Relaxed point defects in Ca4Li4Sb3As (Pm)

Each is one defect in a periodic cell, named by the atoms that it adds and removes. Nearby atoms may have rearranged, and its site needn't be the most stable one. Unless it was free, the lattice is the bulk crystal's, which may come from another functional.

As in place of one Li atom (As5Ca16Li15Sb12, charge -2), loosely relaxed in r2SCAN+rVV10:
48
Lattice="-7.5005 0 -8.1801 7.5465 0 -8.1962 7.5235 -9.0663 -0.0081" pbc="T T T"
Ca 7.366 -6.744 -13.901
Ca -0.118 -2.24 -13.821
Sb 9.326 -8.976 -13.119
Sb 2.067 -4.501 -13.093
Li 5.002 -9.04 -12.84
Li 4.951 -4.566 -12.757
Li 2.903 -2.216 -11.756
Li 2.731 -6.781 -11.711
As 5.497 -6.813 -11.495
As -2.013 -2.22 -11.472
As 5.704 -2.766 -11.065
Ca 7.71 -4.648 -10.664
Ca 0.049 -4.472 -10.678
Ca 7.502 -9.012 -10.649
Ca 11.439 -8.958 -10.136
Ca 3.852 -9.038 -9.972
Ca 3.842 -4.622 -9.83
Sb 9.319 -6.782 -9.057
Sb 1.784 -2.234 -9.113
Sb 1.717 -6.799 -9.043
Li -1.161 -6.73 -8.863
Li 6.395 -6.717 -8.887
Li -1.133 -2.232 -8.875
Li 6.479 -2.342 -8.706
Li 1.065 -9.055 -7.647
Li 8.686 -9.061 -7.645
Sb 5.838 -8.979 -7.626
Li 1.122 -4.486 -7.627
Li 8.662 -4.543 -7.576
Sb 13.259 -9.049 -7.47
Sb 5.777 -4.572 -7.286
Sb -1.754 -4.465 -7.33
Ca 11.176 -6.781 -6.563
Ca 3.656 -2.238 -6.601
Ca 3.679 -6.902 -6.481
Ca -3.836 -2.062 -6.54
Ca 7.29 -6.904 -5.561
Ca -0.178 -2.223 -5.622
Sb 2.037 -4.503 -4.952
Sb 9.578 -9.055 -4.911
Li 4.911 -4.465 -4.594
As -2.253 -0.868 -4.325
Li 2.717 -6.727 -3.535
Li 2.735 -2.269 -3.531
As 5.485 -6.524 -3.173
Ca -0.101 -0.084 -2.521
Ca 3.879 -4.474 -1.689
Sb 1.765 -2.253 -0.85

As in place of one Li atom (As5Ca16Li15Sb12, charge -4), loosely relaxed in r2SCAN+rVV10:
48
Lattice="-7.5005 0 -8.1801 7.5465 0 -8.1962 7.5235 -9.0663 -0.0081" pbc="T T T"
Ca -0.133 -2.301 -13.859
Ca 7.398 -6.781 -13.837
Sb 2.061 -4.543 -13.109
Sb 1.788 -0.01 -13.066
Li 5.061 -9.051 -12.859
Li 4.937 -4.558 -12.722
Li 2.743 -6.785 -11.698
Li 2.818 -2.334 -11.683
As 5.511 -6.829 -11.499
As -2.021 -2.283 -11.545
As 5.574 -2.643 -11.135
Ca 7.623 -4.576 -10.673
Ca 0.123 -4.496 -10.659
Ca 0.014 -0.009 -10.663
Ca 11.547 -9.058 -10.246
Ca -3.673 -0.012 -10.014
Ca 3.919 -4.616 -9.815
Sb 9.336 -6.799 -9.084
Sb 1.814 -2.284 -9.075
Sb 1.774 -6.818 -9.009
Li 6.433 -6.748 -8.913
Li -1.109 -2.339 -8.944
Li 6.411 -2.372 -8.77
Li -1.083 -6.662 -8.711
Sb -1.585 -0.023 -7.878
Li 1.224 -0.015 -7.659
Li 8.65 -4.593 -7.58
Li 1.125 -4.498 -7.562
Li -6.47 -0.011 -7.64
Sb 5.737 -0.004 -7.444
Sb 5.774 -4.639 -7.262
Sb -1.747 -4.447 -7.196
Ca 11.188 -6.796 -6.567
Ca 3.777 -7.137 -6.486
Ca 3.679 -2.289 -6.522
Ca -3.718 -1.966 -6.415
Ca 7.233 -7.004 -5.546
Ca -0.328 -2.051 -5.536
Sb 2.029 -4.543 -4.921
Sb 2.106 -0.005 -4.894
As 5.345 -8.988 -4.719
Li 4.919 -4.572 -4.529
Li 2.85 -6.754 -3.519
Li 2.704 -2.316 -3.503
As 5.579 -6.38 -2.848
Ca 7.336 -9.049 -2.586
Ca 3.898 -4.462 -1.59
Sb 1.747 -2.26 -0.807

As in place of one Li atom (As5Ca16Li15Sb12, charge +1, atomic moments summing to 0.5 μB), loosely relaxed in r2SCAN+rVV10:
48
Lattice="-7.5005 0 -8.1801 7.5465 0 -8.1962 7.5235 -9.0663 -0.0081" pbc="T T T"
Ca 7.447 -6.872 -13.867
Ca -0.069 -2.203 -13.875
Sb 2.054 -4.509 -13.065
Sb 9.638 -9.06 -12.892
Li 4.967 -9.061 -12.797
Li 4.97 -4.536 -12.819
Li 2.825 -6.807 -11.732
Li 2.777 -2.309 -11.662
As 5.539 -6.81 -11.468
As -1.991 -2.262 -11.456
As 5.544 -2.282 -11.474
Ca 7.536 -4.597 -10.703
Ca 0.008 -4.464 -10.68
Ca 0.011 -0.008 -10.593
Ca 3.913 -4.512 -9.924
Ca -3.619 -0.005 -9.892
Ca 3.859 -0.015 -9.905
Sb 1.743 -6.729 -9.16
Sb 9.288 -6.771 -9.07
Sb 1.745 -2.276 -8.995
Li -1.198 -6.767 -8.865
Li 6.303 -2.304 -8.875
Li 6.372 -6.789 -8.835
Li -1.16 -2.267 -8.816
Li 8.712 -9.045 -7.582
Li 8.635 -4.553 -7.562
Li 1.129 -4.529 -7.567
As -5.924 0 -7.647
Sb 5.819 -9.06 -7.364
Sb -1.724 -4.54 -7.356
Sb 5.791 -4.544 -7.364
Sb 5.742 0 -7.39
Ca 3.669 -6.83 -6.551
Ca 11.182 -6.775 -6.552
Ca 3.67 -2.295 -6.526
Ca -3.819 -2.24 -6.5
Ca -0.087 -2.271 -5.662
Ca 7.411 -6.799 -5.636
Sb 2.047 -4.553 -4.89
Sb 2.045 0 -4.871
Li 4.974 -9.053 -4.592
Li 4.943 -4.541 -4.632
Li 2.788 -6.77 -3.478
Li 2.783 -2.271 -3.535
As 5.524 -6.791 -3.263
Ca -0.022 -0.003 -2.459
Ca 3.894 -4.552 -1.734
Sb 1.693 -2.347 -0.879

As in place of one Li atom (As5Ca16Li15Sb12, charge -1, atomic moments summing to 0.5 μB), relaxed in r2SCAN+rVV10:
48
Lattice="-7.5005 0 -8.1801 7.5465 0 -8.1962 7.5235 -9.0663 -0.0081" pbc="T T T"
Ca 7.394 -6.744 -13.898
Ca -0.121 -2.258 -13.82
Sb 9.474 -9.021 -13.103
Sb 2.068 -4.507 -13.101
Li 4.981 -9.037 -12.827
Li 4.952 -4.543 -12.762
Li 2.721 -6.788 -11.71
Li 2.848 -2.272 -11.73
As 5.512 -6.813 -11.501
As -2.006 -2.216 -11.481
As 5.655 -2.665 -11.044
Ca 7.658 -4.634 -10.663
Ca 0.035 -4.477 -10.661
Ca 7.513 -9.028 -10.641
Ca 3.859 -9.042 -9.97
Ca 11.453 -8.959 -10.046
Ca 3.86 -4.642 -9.824
Sb 9.319 -6.782 -9.06
Sb 1.797 -2.235 -9.099
Sb 1.718 -6.804 -9.038
Li 6.395 -6.731 -8.884
Li -1.131 -2.236 -8.884
Li -1.157 -6.723 -8.844
Li 6.47 -2.298 -8.689
Li 8.689 -9.055 -7.641
Sb 5.843 -8.994 -7.605
Li 1.14 -4.495 -7.626
Li 8.659 -4.538 -7.597
Li -6.419 -0.003 -7.638
Sb 13.294 -9.039 -7.409
Sb 5.785 -4.557 -7.302
Sb -1.741 -4.475 -7.332
Ca -3.843 -2.156 -6.637
Ca 3.669 -2.241 -6.576
Ca 3.715 -6.874 -6.503
Ca 11.192 -6.774 -6.55
Ca -0.199 -2.218 -5.675
Ca 7.306 -6.858 -5.595
Sb 9.535 -9.055 -4.907
Sb 2.027 -4.503 -4.943
Li 4.924 -4.472 -4.594
As -2.431 -0.891 -4.388
Li 2.755 -6.723 -3.523
Li 2.725 -2.264 -3.536
As 5.506 -6.545 -3.17
Ca -0.142 -0.015 -2.521
Ca 3.901 -4.476 -1.706
Sb 1.723 -2.251 -0.895

As in place of one Ca atom (As5Ca15Li16Sb12, charge +1), relaxed in r2SCAN+rVV10:
48
Lattice="-7.5005 0 -8.1801 7.5465 0 -8.1962 7.5235 -9.0663 -0.0081" pbc="T T T"
Ca 7.446 -6.745 -13.897
Ca -0.067 -2.325 -13.914
Sb 1.938 -0.001 -13.202
Sb 2.117 -4.495 -13.048
Li 5.019 -4.523 -12.857
Li 4.962 -9.06 -12.827
Li 2.745 -6.811 -11.702
Li 2.907 -2.084 -11.619
As 5.558 -6.813 -11.51
As 5.604 -2.362 -11.545
As -1.966 -2.25 -11.513
Ca 0.043 -4.543 -10.697
Ca 7.568 -4.517 -10.707
Ca 0.03 -0.002 -10.724
Ca 3.918 -4.565 -9.994
Ca -3.659 -0.007 -9.927
As 11.039 -9.054 -9.38
Sb 1.747 -6.773 -9.068
Sb 9.348 -6.874 -9.019
Sb 1.858 -2.186 -8.995
Li 6.331 -6.849 -8.89
Li 6.306 -2.29 -8.949
Li -1.202 -2.207 -8.88
Li 1.19 -9.058 -7.697
Li 1.222 -4.552 -7.551
Li 8.752 -4.539 -7.565
Sb 13.172 -9.063 -7.537
Li 1.092 0 -7.526
Sb 5.791 -9.063 -7.384
Sb 5.848 -4.566 -7.439
Sb -1.67 -4.508 -7.446
Ca 3.698 -6.82 -6.537
Ca 11.227 -6.755 -6.503
Ca 3.72 -2.314 -6.464
Ca -3.814 -2.242 -6.515
Ca 7.417 -6.811 -5.656
Ca -0.104 -2.259 -5.666
Sb 2.083 -4.563 -4.872
Sb 2.063 -0.001 -4.891
Li 5.002 -4.544 -4.664
Li 4.767 -9.06 -4.266
Li 2.704 -2.268 -3.505
Li 2.879 -6.988 -3.437
As 5.574 -6.705 -3.349
Ca -0.072 -0.001 -2.502
Ca 3.892 -4.514 -1.809
Li 6.309 -6.768 -0.761
Sb 1.728 -2.295 -0.848

As in place of one Ca atom (As5Ca15Li16Sb12, charge -1), loosely relaxed in r2SCAN+rVV10:
48
Lattice="-7.5005 0 -8.1801 7.5465 0 -8.1962 7.5235 -9.0663 -0.0081" pbc="T T T"
Ca 7.465 -6.804 -13.884
Ca -0.05 -2.265 -13.902
Sb 9.547 -9.059 -13.176
Sb 2.13 -4.506 -13.079
Li 4.999 -4.594 -12.891
Li 5.003 -9.065 -12.829
Li 2.775 -6.81 -11.739
As 5.622 -2.389 -11.579
As 5.55 -6.824 -11.495
As -1.972 -2.247 -11.508
Li 2.971 -1.93 -11.46
Ca 0.049 -4.554 -10.721
Ca 7.561 -4.503 -10.718
Ca 0.056 -0.005 -10.69
Ca 3.877 -4.545 -10.011
Ca -3.649 -0.002 -9.93
Sb 1.791 -6.782 -9.076
Sb 9.194 -6.76 -9.05
Sb 1.645 -2.319 -9.012
Li 6.273 -2.246 -8.957
As 3.267 -0.011 -8.994
Li 6.292 -6.813 -8.904
Li -1.247 -2.254 -8.889
Li 1.235 -9.06 -7.647
Li 1.186 -4.595 -7.56
Li 8.735 -4.493 -7.569
Sb 5.806 -4.513 -7.459
Li 1.123 -0.01 -7.53
Sb 5.791 -9.062 -7.407
Sb 13.471 -9.061 -7.405
Sb -1.733 -4.561 -7.445
Ca 11.193 -6.918 -6.642
Ca 3.678 -2.163 -6.615
Ca 3.718 -6.817 -6.479
Ca -3.8 -2.241 -6.463
Ca 7.418 -6.776 -5.715
Ca -0.106 -2.296 -5.715
Sb 2.085 -4.554 -4.891
Sb 2.033 -0.002 -4.879
Li 4.987 -4.468 -4.702
Li 4.767 -9.059 -4.162
Li 2.739 -2.271 -3.547
As 5.597 -6.666 -3.396
Li 2.933 -7.109 -3.293
Ca -0.054 -0.001 -2.456
Ca 3.865 -4.527 -1.829
Sb 1.773 -2.281 -0.868
Li 6.263 -6.807 -0.769

As in place of one Ca atom (As5Ca15Li16Sb12, charge -3), loosely relaxed in r2SCAN+rVV10:
48
Lattice="-7.5005 0 -8.1801 7.5465 0 -8.1962 7.5235 -9.0663 -0.0081" pbc="T T T"
Ca -0.045 -2.336 -13.761
Ca 7.468 -6.696 -13.735
Sb 2.063 -4.578 -13.11
Sb 9.557 -9.047 -13.03
Li 4.937 -4.653 -12.938
Li -2.591 -0.008 -12.737
Li 2.766 -6.834 -11.796
As 5.624 -2.389 -11.781
As 5.482 -6.795 -11.458
As -2.047 -2.266 -11.462
Li 3.286 -1.522 -11
Li 10.931 -7.678 -10.801
Ca -0.035 -4.613 -10.682
Ca 7.492 -4.42 -10.681
Ca 7.526 -9.054 -10.594
Ca 3.738 -4.503 -10.06
Ca 3.824 -9.056 -9.918
Sb 1.741 -6.827 -9.095
Sb 9.013 -6.646 -9.052
Sb 1.477 -2.401 -9.059
Li 5.961 -2.092 -9.026
Li 6.191 -6.72 -8.921
Li -1.35 -2.324 -8.917
As 4.25 -0.115 -8.773
Li 1.593 -0.002 -7.814
Li 1.312 -9.061 -7.578
Li 1.102 -4.628 -7.636
Li 8.653 -4.429 -7.631
Sb -1.831 -4.644 -7.489
Sb 5.702 -4.417 -7.491
Sb 5.713 -9.053 -7.435
Sb 13.685 -9.048 -7.024
Ca 11.187 -6.973 -6.803
Ca 3.645 -2.139 -6.741
Ca 3.667 -6.759 -6.378
Ca -3.841 -2.282 -6.389
Ca 7.459 -6.784 -5.916
Ca -0.077 -2.274 -5.916
Sb 9.54 -9.062 -4.966
Sb 2.026 -4.466 -4.926
Li 4.937 -4.408 -4.738
Li 4.967 -9.051 -4.602
As 5.61 -6.677 -3.566
Li 2.735 -2.232 -3.592
Ca -0.09 -0.002 -2.547
Ca 3.712 -4.571 -1.893
Sb 1.735 -2.222 -0.895
Li 6.041 -6.97 -0.794

As in place of one Ca atom (As5Ca15Li16Sb12, charge -5), loosely relaxed in r2SCAN+rVV10:
48
Lattice="-7.5005 0 -8.1801 7.5465 0 -8.1962 7.5235 -9.0663 -0.0081" pbc="T T T"
Sb 6.192 -9.062 -14.669
Ca 7.516 -6.735 -13.568
Ca -0.023 -2.34 -13.577
Sb 2.04 -4.622 -13.143
Sb 9.702 -9.063 -13.048
Li 4.882 -4.796 -13.038
Li -2.733 0.001 -12.589
As 5.565 -2.536 -11.98
Li 2.756 -6.871 -11.858
As 5.411 -6.767 -11.365
As -2.109 -2.284 -11.365
Li 10.951 -7.68 -10.87
Li 3.452 -1.407 -10.855
Ca -0.044 -0.006 -10.798
Ca -0.106 -4.679 -10.655
Ca 7.426 -4.369 -10.68
Ca 3.733 -4.46 -10.131
Ca -3.719 -0.001 -9.83
As 4.833 -0.011 -9.317
Sb 1.725 -6.865 -9.108
Sb 8.992 -6.684 -9.138
Sb 1.473 -2.378 -9.131
Li 6.195 -6.726 -8.922
Li -1.331 -2.322 -8.913
Li -1.084 -7.178 -8.592
Li 6.441 -1.876 -8.56
Li 8.555 -9.064 -7.829
Li 1.123 -4.644 -7.66
Li 8.629 -4.435 -7.659
Sb -1.815 -4.701 -7.569
Sb 5.683 -4.374 -7.524
Li -6.306 0.001 -7.488
Sb 5.718 -9.062 -7.438
Ca 11.247 -7.172 -7.106
Ca 3.705 -1.91 -7.058
Ca 3.71 -6.759 -6.319
Ca -3.821 -2.307 -6.32
Ca 7.414 -6.73 -5.922
Ca -0.102 -2.338 -5.943
Sb 9.488 -9.063 -5.09
Sb 2.014 -4.423 -4.958
Li 4.874 -4.272 -4.823
Li -2.617 -0.009 -4.439
As 5.539 -6.55 -3.741
Li 2.732 -2.194 -3.664
Ca -0.222 0 -2.68
Ca 3.7 -4.602 -1.951
Sb 1.695 -2.201 -0.916

As in place of one Ca atom (As5Ca15Li16Sb12, charge -2, atomic moments summing to 0.5 μB), loosely relaxed in r2SCAN+rVV10:
48
Lattice="-7.5005 0 -8.1801 7.5465 0 -8.1962 7.5235 -9.0663 -0.0081" pbc="T T T"
Ca 7.468 -6.739 -13.814
Ca -0.043 -2.315 -13.842
Sb 9.552 -9.052 -13.093
Sb 2.085 -4.553 -13.1
Li 4.973 -4.625 -12.919
Li -2.554 -0.004 -12.784
Li 2.749 -6.828 -11.766
As 5.635 -2.371 -11.702
As 5.509 -6.809 -11.488
As -2.01 -2.259 -11.495
Li 3.257 -1.52 -11.082
Li 10.848 -7.635 -10.983
Ca 0.01 -4.588 -10.699
Ca 7.522 -4.442 -10.675
Ca 7.553 -9.062 -10.637
Ca 3.767 -4.515 -10.068
Ca 3.843 -9.059 -9.932
Sb 1.77 -6.808 -9.076
Sb 9.078 -6.694 -9.044
Sb 1.546 -2.367 -9.034
Li 5.942 -2.127 -9.04
Li 6.211 -6.754 -8.926
Li -1.332 -2.3 -8.916
As 3.852 -0.082 -8.762
Li 1.331 -0.004 -7.663
Li 1.302 -9.063 -7.616
Li 1.15 -4.61 -7.612
Li 8.702 -4.458 -7.613
Sb -1.794 -4.614 -7.475
Sb 5.736 -4.446 -7.495
Sb 5.754 -9.057 -7.422
Sb 13.58 -9.051 -7.248
Ca 11.156 -6.925 -6.704
Ca 3.628 -2.168 -6.648
Ca 3.682 -6.771 -6.407
Ca -3.834 -2.279 -6.407
Ca 7.45 -6.768 -5.844
Ca -0.086 -2.293 -5.841
Sb 2.037 -4.495 -4.91
Sb 2.022 -0.002 -4.911
Li 4.966 -4.438 -4.724
Li 4.998 -9.055 -4.586
Li 2.725 -2.249 -3.56
As 5.619 -6.69 -3.504
Ca -0.041 -0.006 -2.499
Ca 3.753 -4.571 -1.884
Sb 1.772 -2.249 -0.872
Li 6.08 -6.891 -0.819

As in place of one Ca atom (As5Ca15Li16Sb12, charge -4, atomic moments summing to 0.4 μB), loosely relaxed in r2SCAN+rVV10:
48
Lattice="-7.5005 0 -8.1801 7.5465 0 -8.1962 7.5235 -9.0663 -0.0081" pbc="T T T"
Ca 7.498 -6.733 -13.642
Ca -0.026 -2.333 -13.645
Sb 2.048 -4.615 -13.138
Sb 9.655 -9.058 -13.027
Li 4.904 -4.745 -12.995
Li -2.686 -0.013 -12.65
As 5.582 -2.481 -11.903
Li 2.759 -6.861 -11.84
As 5.439 -6.786 -11.406
As -2.084 -2.275 -11.395
Li 3.425 -1.413 -10.853
Li 10.95 -7.67 -10.837
Ca -0.071 -4.635 -10.68
Ca 7.463 -4.413 -10.702
Ca -0.015 0.001 -10.724
Ca 3.733 -4.47 -10.115
Ca -3.724 0 -9.866
Sb 1.717 -6.854 -9.104
Sb 9.01 -6.684 -9.102
Sb 1.485 -2.376 -9.101
As 4.789 -0.025 -9.132
Li 6.2 -6.73 -8.924
Li -1.329 -2.322 -8.912
Li 6.357 -2.022 -8.747
Li 1.094 0.001 -7.783
Li 1.109 -4.634 -7.659
Li 8.633 -4.44 -7.655
Sb -1.824 -4.675 -7.529
Sb 5.685 -4.398 -7.508
Li -6.285 -0.001 -7.517
Sb 5.713 -9.062 -7.439
Ca 11.205 -7.079 -6.978
Ca 3.666 -1.994 -6.957
Sb 13.658 -9.065 -6.7
Ca 3.687 -6.754 -6.344
Ca -3.833 -2.309 -6.335
Ca 7.429 -6.74 -5.908
Ca -0.098 -2.327 -5.918
Sb 2.022 -4.444 -4.955
Sb 1.974 -0.002 -5.04
Li 4.894 -4.318 -4.793
Li 4.942 -9.06 -4.595
As 5.563 -6.593 -3.678
Li 2.734 -2.212 -3.646
Ca 7.31 -9.065 -2.642
Ca 3.706 -4.59 -1.928
Sb 1.695 -2.212 -0.911
Li 6.323 -7.043 -0.581

Sb in place of one Li atom (As4Ca16Li15Sb13, charge +2), loosely relaxed in r2SCAN+rVV10:
48
Lattice="-7.5005 0 -8.1801 7.5465 0 -8.1962 7.5235 -9.0663 -0.0081" pbc="T T T"
Ca 7.41 -6.773 -13.712
Ca -0.094 -2.312 -13.746
Sb 2.073 -4.513 -13.061
Li 5.005 -9.063 -12.791
Li 4.979 -4.533 -12.801
Sb 2.119 -0.012 -12.835
Li 2.853 -6.807 -11.779
Li 2.781 -2.321 -11.639
As 5.56 -2.269 -11.482
As 5.527 -6.805 -11.428
As -1.999 -2.272 -11.433
Ca 7.548 -4.59 -10.688
Ca 0.025 -4.464 -10.672
Ca 0.025 -0.011 -10.562
Ca -3.595 -0.004 -9.953
Ca 3.933 -4.485 -9.923
Ca 3.865 -0.018 -9.921
Sb 1.783 -6.703 -9.242
Sb 9.297 -6.781 -9.053
Sb 1.754 -2.279 -8.978
Li -1.148 -6.777 -8.882
Li 6.353 -2.286 -8.888
Li 6.366 -6.792 -8.83
Li -1.173 -2.271 -8.813
Li 8.696 -9.05 -7.595
Sb 1.225 -9.037 -7.633
Li 1.136 -4.559 -7.574
Li 8.653 -4.543 -7.57
Sb 5.755 -9.061 -7.371
Sb 13.305 -9.065 -7.363
Sb -1.706 -4.559 -7.354
Sb 5.813 -4.529 -7.371
Ca 11.187 -6.733 -6.568
Ca 3.681 -6.78 -6.537
Ca -3.8 -2.286 -6.471
Ca 3.678 -2.335 -6.534
Ca 7.421 -6.791 -5.674
Ca -0.079 -2.283 -5.703
Sb 2.054 -4.552 -4.883
Sb 2.106 -0.004 -4.943
Li 4.946 -9.053 -4.623
Li 4.955 -4.547 -4.618
Li 2.802 -2.275 -3.563
Li 2.79 -6.775 -3.467
As 5.536 -6.806 -3.278
Ca -0.002 -0.002 -2.652
Ca 3.919 -4.588 -1.736
Sb 1.748 -2.361 -0.923

Sb in place of one Li atom (As4Ca16Li15Sb13, charge -2), relaxed in r2SCAN+rVV10:
48
Lattice="-7.5005 0 -8.1801 7.5465 0 -8.1962 7.5235 -9.0663 -0.0081" pbc="T T T"
Ca 7.361 -6.744 -13.857
Ca -0.133 -2.245 -13.752
Sb 9.369 -9.019 -13.067
Sb 2.055 -4.498 -13.083
Li 5.04 -8.988 -12.835
Li 4.979 -4.308 -12.724
Li 2.768 -6.76 -11.72
Li 2.84 -2.276 -11.683
As 5.512 -6.74 -11.473
As -2.024 -2.214 -11.468
Ca 7.598 -4.531 -10.666
As 5.449 -2.596 -10.691
Ca 7.507 -9 -10.613
Ca 0.017 -4.503 -10.636
Ca 11.496 -9.038 -10.121
Ca 3.864 -9.019 -10.005
Ca 3.838 -4.674 -9.759
Sb 9.324 -6.747 -9.08
Sb 1.73 -6.849 -9.034
Sb 1.711 -2.252 -9.032
Li -1.158 -6.766 -8.855
Li 6.425 -6.686 -8.874
Li -1.217 -2.241 -8.944
Li 6.536 -2.293 -8.558
Sb 5.839 -8.973 -7.662
Li 8.77 -8.967 -7.668
Li 1.174 -4.607 -7.641
Li 8.632 -4.548 -7.571
Li -6.447 -0.009 -7.594
Sb 13.283 -9.016 -7.405
Sb -1.733 -4.496 -7.362
Sb 5.792 -4.59 -7.231
Ca 11.217 -6.731 -6.555
Ca -3.887 -2.157 -6.644
Ca 3.734 -2.233 -6.604
Ca 3.725 -6.961 -6.423
Ca 0.127 -2.253 -6.054
Ca 7.292 -6.942 -5.524
Sb 9.658 -9.028 -4.928
Sb 2.04 -4.519 -4.943
Li 4.918 -4.484 -4.577
Sb -2.06 -0.952 -4.584
Li 2.752 -2.268 -3.562
Li 2.72 -6.746 -3.502
As 5.478 -6.54 -3.169
Ca -0.019 -0.087 -2.499
Ca 3.892 -4.491 -1.703
Sb 1.751 -2.253 -0.902

Sb in place of one Li atom (As4Ca16Li15Sb13, charge -4), loosely relaxed in r2SCAN+rVV10:
48
Lattice="-7.5005 0 -8.1801 7.5465 0 -8.1962 7.5235 -9.0663 -0.0081" pbc="T T T"
Ca 7.382 -6.758 -13.808
Ca -0.158 -2.32 -13.849
Sb 1.668 -0.017 -13.161
Sb 2.087 -4.508 -13.118
Li 5.107 -9.052 -12.847
Li 4.947 -4.524 -12.721
Li 2.967 -2.189 -11.754
Li 2.746 -6.767 -11.717
As 5.498 -6.821 -11.491
As -2.032 -2.291 -11.54
As 5.65 -2.66 -11.078
Ca 7.665 -4.615 -10.674
Ca 0.17 -4.439 -10.672
Ca 0.019 -0.006 -10.67
Ca -3.67 -0.009 -10.045
Ca 11.487 -9.056 -9.946
Ca 3.928 -4.576 -9.838
Sb 1.761 -6.795 -9.076
Sb 9.342 -6.804 -9.079
Sb 1.826 -2.268 -9.069
Li 6.421 -6.749 -8.925
Li -1.109 -2.335 -8.937
Li -1.036 -6.633 -8.66
Li 6.443 -2.379 -8.739
Sb -1.609 -0.02 -7.88
Li -6.492 -0.001 -7.674
Li 8.654 -4.589 -7.587
Li 1.124 -4.49 -7.56
Li 1.18 -0.014 -7.638
Sb 5.75 -0.002 -7.39
Sb 5.771 -4.638 -7.272
Sb -1.742 -4.438 -7.186
Ca 3.661 -7.038 -6.665
Ca -3.828 -2.039 -6.569
Ca 11.185 -6.792 -6.547
Ca 3.679 -2.292 -6.493
Ca 7.228 -6.965 -5.544
Ca -0.359 -2.063 -5.508
Sb 2.065 -4.586 -4.917
Sb 2.08 -0.007 -4.889
Sb 5.089 -8.96 -4.626
Li 4.935 -4.626 -4.529
Li 3.077 -6.907 -3.62
Li 2.691 -2.331 -3.515
As 5.671 -6.351 -2.773
Ca 7.356 -9.03 -2.525
Ca 3.906 -4.488 -1.619
Sb 1.737 -2.267 -0.855

Sb in place of one Li atom (As4Ca16Li15Sb13, charge +1, atomic moments summing to 0.4 μB), loosely relaxed in r2SCAN+rVV10:
48
Lattice="-7.5005 0 -8.1801 7.5465 0 -8.1962 7.5235 -9.0663 -0.0081" pbc="T T T"
Ca 7.417 -6.863 -13.807
Ca -0.094 -2.225 -13.832
Sb 2.06 -4.499 -13.085
Li 4.97 -9.063 -12.802
Li 4.971 -4.543 -12.817
Sb 2.12 -0.013 -12.779
Li 2.851 -6.793 -11.778
Li 2.782 -2.331 -11.64
As 5.537 -6.812 -11.455
As 5.549 -2.285 -11.479
As -1.996 -2.263 -11.449
Ca 7.539 -4.606 -10.71
Ca 0.01 -4.448 -10.694
Ca 0.011 -0.013 -10.55
Ca 3.916 -9.061 -9.931
Ca 3.925 -4.496 -9.923
Ca 3.849 -0.02 -9.896
Sb 1.756 -6.654 -9.275
Sb 9.283 -6.774 -9.06
Sb 1.74 -2.284 -8.978
Li -1.166 -6.773 -8.871
Li 6.323 -2.296 -8.878
Li 6.369 -6.783 -8.83
Li -1.168 -2.278 -8.812
Sb 1.594 -9.035 -7.626
Li 8.725 -9.05 -7.578
Li 1.13 -4.553 -7.576
Li 8.636 -4.55 -7.57
Sb 5.815 -9.06 -7.368
Sb -1.717 -4.553 -7.352
Sb 5.797 -4.535 -7.363
Sb 5.729 -0.002 -7.381
Ca 3.693 -6.804 -6.551
Ca 11.181 -6.77 -6.572
Ca -3.789 -2.262 -6.489
Ca 3.671 -2.304 -6.534
Ca -0.084 -2.28 -5.68
Ca 7.417 -6.797 -5.65
Sb 2.047 -4.57 -4.897
Sb 2.058 -0.003 -4.889
Li 4.962 -9.053 -4.596
Li 4.944 -4.541 -4.629
Li 2.799 -2.28 -3.554
Li 2.794 -6.77 -3.464
As 5.525 -6.792 -3.272
Ca -0.023 0 -2.524
Ca 3.905 -4.574 -1.73
Sb 1.702 -2.403 -0.94

Sb in place of one Li atom (As4Ca16Li15Sb13, charge -1, atomic moments summing to 0.5 μB), relaxed in r2SCAN+rVV10:
48
Lattice="-7.5005 0 -8.1801 7.5465 0 -8.1962 7.5235 -9.0663 -0.0081" pbc="T T T"
Ca 7.396 -6.744 -13.854
Ca -0.119 -2.258 -13.762
Sb 9.483 -9.042 -13.07
Sb 2.059 -4.506 -13.085
Li 5.012 -9.001 -12.822
Li 4.966 -4.351 -12.743
Li 2.748 -6.774 -11.714
Li 2.837 -2.294 -11.671
As 5.521 -6.758 -11.486
As -2.012 -2.216 -11.473
As 5.49 -2.554 -10.793
Ca 7.604 -4.553 -10.666
Ca 7.525 -9.014 -10.622
Ca 0.027 -4.503 -10.633
Ca 3.863 -9.029 -10
Ca 11.464 -8.993 -9.985
Ca 3.854 -4.666 -9.782
Sb 9.326 -6.752 -9.068
Sb 1.732 -6.841 -9.036
Sb 1.742 -2.249 -9.021
Li 6.427 -6.696 -8.881
Li -1.195 -2.246 -8.943
Li -1.143 -6.756 -8.83
Li 6.518 -2.278 -8.585
Sb 5.844 -8.983 -7.664
Li 8.744 -8.978 -7.651
Li 1.18 -4.588 -7.633
Li 8.631 -4.547 -7.582
Li -6.41 -0.017 -7.604
Sb 13.316 -9.021 -7.358
Sb -1.721 -4.495 -7.353
Sb 5.796 -4.576 -7.26
Ca -3.895 -2.238 -6.706
Ca 3.73 -2.242 -6.566
Ca 3.724 -6.901 -6.482
Ca 11.218 -6.736 -6.533
Ca 0.058 -2.248 -5.983
Ca 7.293 -6.916 -5.548
Sb 9.603 -9.041 -4.919
Sb 2.042 -4.519 -4.935
Li 4.932 -4.494 -4.58
Sb -2.217 -0.863 -4.616
Li 2.742 -2.267 -3.555
Li 2.755 -6.744 -3.503
As 5.492 -6.557 -3.145
Ca -0.068 -0.049 -2.496
Ca 3.898 -4.489 -1.713
Sb 1.722 -2.256 -0.926
